Relaxed crystal structures

RbF (Pm-3m), relaxed in r2SCAN:
{"group": "Pm-3m", "cell": {"a": 3.376}, "sites": [["Rb", "1a", 0, 0, 0], ["F", "1b", 0.5, 0.5, 0.5]]}

Rb2MgF4 (I4/mmm), relaxed in r2SCAN:
{"group": "I4/mmm", "cell": {"a": 4.052, "c": 13.792}, "sites": [["Rb", "4e", 0, 0, 0.3513], ["Mg", "2a", 0, 0, 0], ["F", "4c", 0, 0.5, 0], ["F", "4e", 0, 0, 0.1446]]}

Rb2AlF5 (P4/mmm), relaxed in r2SCAN:
{"group": "P4/mmm", "cell": {"a": 6.2, "c": 3.751}, "sites": [["Rb", "2e", 0, 0.5, 0.5], ["Al", "1a", 0, 0, 0], ["F", "1b", 0, 0, 0.5], ["F", "4j", 0.2041, 0.2041, 0]]}

Rb3YF6 (P21/c), relaxed in r2SCAN:
{"group": "P2_1/n", "cell": {"a": 6.561, "b": 6.824, "c": 9.301, "beta": 90.87}, "sites": [["Y", "2a", 0, 0, 0], ["Rb", "2d", 0, 0, 0.5], ["Rb", "4e", 0.5178, 0.9487, 0.2455], ["F", "4e", 0.1102, 0.0557, 0.218], ["F", "4e", 0.7331, 0.1762, 0.0464], ["F", "4e", 0.1688, 0.2578, 0.9295]]}

Rb3ScF6 (P21/c), relaxed in r2SCAN:
{"group": "P2_1/n", "cell": {"a": 6.408, "b": 6.63, "c": 9.105, "beta": 90.09}, "sites": [["Sc", "2a", 0, 0, 0], ["Rb", "2d", 0, 0, 0.5], ["Rb", "4e", 0.5139, 0.9546, 0.2477], ["F", "4e", 0.0919, 0.0436, 0.2101], ["F", "4e", 0.7465, 0.1736, 0.0386], ["F", "4e", 0.1667, 0.247, 0.9398]]}

Rb2MgF4 (Fd-3m), relaxed in r2SCAN:
{"group": "Fd-3m", "origin": 2, "cell": {"a": 10.277}, "sites": [["Mg", "8a", 0.125, 0.125, 0.125], ["Rb", "16d", 0.5, 0.5, 0.5], ["F", "32e", 0.2312, 0.2312, 0.2312]]}

Rb2MgF4 (Fddd), relaxed in r2SCAN:
{"group": "Fddd", "origin": 2, "cell": {"a": 7.154, "b": 14.454, "c": 11.392}, "sites": [["Mg", "8a", 0.125, 0.125, 0.125], ["Rb", "16g", 0.125, 0.125, 0.4444], ["F", "32h", -0.0261, 0.0574, 0.2274]]}

Rb2BeF4 (Fddd), relaxed in r2SCAN:
{"group": "Fddd", "origin": 2, "cell": {"a": 6.717, "b": 14.118, "c": 10.743}, "sites": [["Be", "8a", 0.125, 0.125, 0.125], ["Rb", "16g", 0.125, 0.125, 0.444], ["F", "32h", -0.0109, 0.0629, 0.2101]]}

Rb3AlF6 (C2/m), relaxed in r2SCAN:
{"group": "C2/m", "cell": {"a": 10.716, "b": 6.158, "c": 6.373, "beta": 124.48}, "sites": [["Rb", "2a", 0, 0, 0], ["Rb", "4i", 0.2443, 0, 0.7396], ["Al", "2d", 0, 0.5, 0.5], ["F", "4i", 0.3011, 0, 0.2358], ["F", "8j", 0.0379, 0.2915, 0.3412]]}

Rb2ScF5 (P4/mmm), relaxed in r2SCAN:
{"group": "P4/mmm", "cell": {"a": 6.323, "c": 4.064}, "sites": [["Rb", "2e", 0, 0.5, 0.5], ["Sc", "1a", 0, 0, 0], ["F", "1b", 0, 0, 0.5], ["F", "4j", 0.2226, 0.2226, 0]]}

Rb3LaF6 (P21/c), relaxed in r2SCAN:
{"group": "P2_1/n", "cell": {"a": 6.716, "b": 6.984, "c": 9.503, "beta": 91.88}, "sites": [["La", "2a", 0, 0, 0], ["Rb", "2d", 0, 0, 0.5], ["Rb", "4e", 0.5221, 0.9459, 0.2421], ["F", "4e", 0.126, 0.0684, 0.2259], ["F", "4e", 0.7218, 0.1806, 0.0528], ["F", "4e", 0.1762, 0.2653, 0.9194]]}

Rb3LuF6 (P21/c), relaxed in r2SCAN:
{"group": "P2_1/n", "cell": {"a": 6.514, "b": 6.776, "c": 9.251, "beta": 90.62}, "sites": [["Lu", "2a", 0, 0, 0], ["Rb", "2d", 0, 0, 0.5], ["Rb", "4e", 0.5169, 0.9496, 0.2463], ["F", "4e", 0.1054, 0.052, 0.2159], ["F", "4e", 0.7362, 0.1753, 0.0445], ["F", "4e", 0.1675, 0.2554, 0.9324]]}
